Relaxed crystal structures

BiSF (R-3m), relaxed in r2SCAN+rVV10:
{"group": "R-3m", "cell": {"a": 3.967, "c": 28.712}, "sites": [["Bi", "6c", 0, 0, 0.3997], ["S", "6c", 0, 0, 0.1168], ["F", "6c", 0, 0, 0.3036]]}

BiSF (P21/m), relaxed in r2SCAN+rVV10:
{"group": "P2_1/m", "cell": {"a": 4.017, "b": 3.914, "c": 6.994, "beta": 91.93}, "sites": [["Bi", "2e", 0.3305, 0.25, 0.2366], ["S", "2e", 0.2459, 0.25, 0.6393], ["F", "2e", 0.7355, 0.25, 0.0022]]}

Bi2NF3 (P-4m2), relaxed in r2SCAN+rVV10:
{"group": "P-4m2", "cell": {"a": 3.727, "c": 6.386}, "sites": [["Bi", "2g", 0, 0.5, 0.2152], ["N", "1a", 0, 0, 0], ["F", "1b", 0.5, 0.5, 0], ["F", "2g", 0, 0.5, 0.6591]]}

Bi2NF3 (C2), no spin, relaxed in r2SCAN+rVV10:
{"group": "C2", "cell": {"a": 5.459, "b": 5.466, "c": 6.446, "beta": 92.25}, "sites": [["Bi", "4c", 0.2114, 0, 0.79], ["N", "2a", 0, 0.7761, 0], ["F", "2a", 0, 0.2866, 0], ["F", "4c", 0.1937, 0.1088, 0.3482]]}

BiSCl (P21/m), relaxed in r2SCAN+rVV10:
{"group": "P2_1/m", "cell": {"a": 5.514, "b": 4.075, "c": 7.619, "beta": 113.12}, "sites": [["Bi", "2e", 0.4175, 0.25, 0.2547], ["S", "2e", 0.2749, 0.25, 0.5623], ["Cl", "2e", 0.7941, 0.25, 1.0759]]}
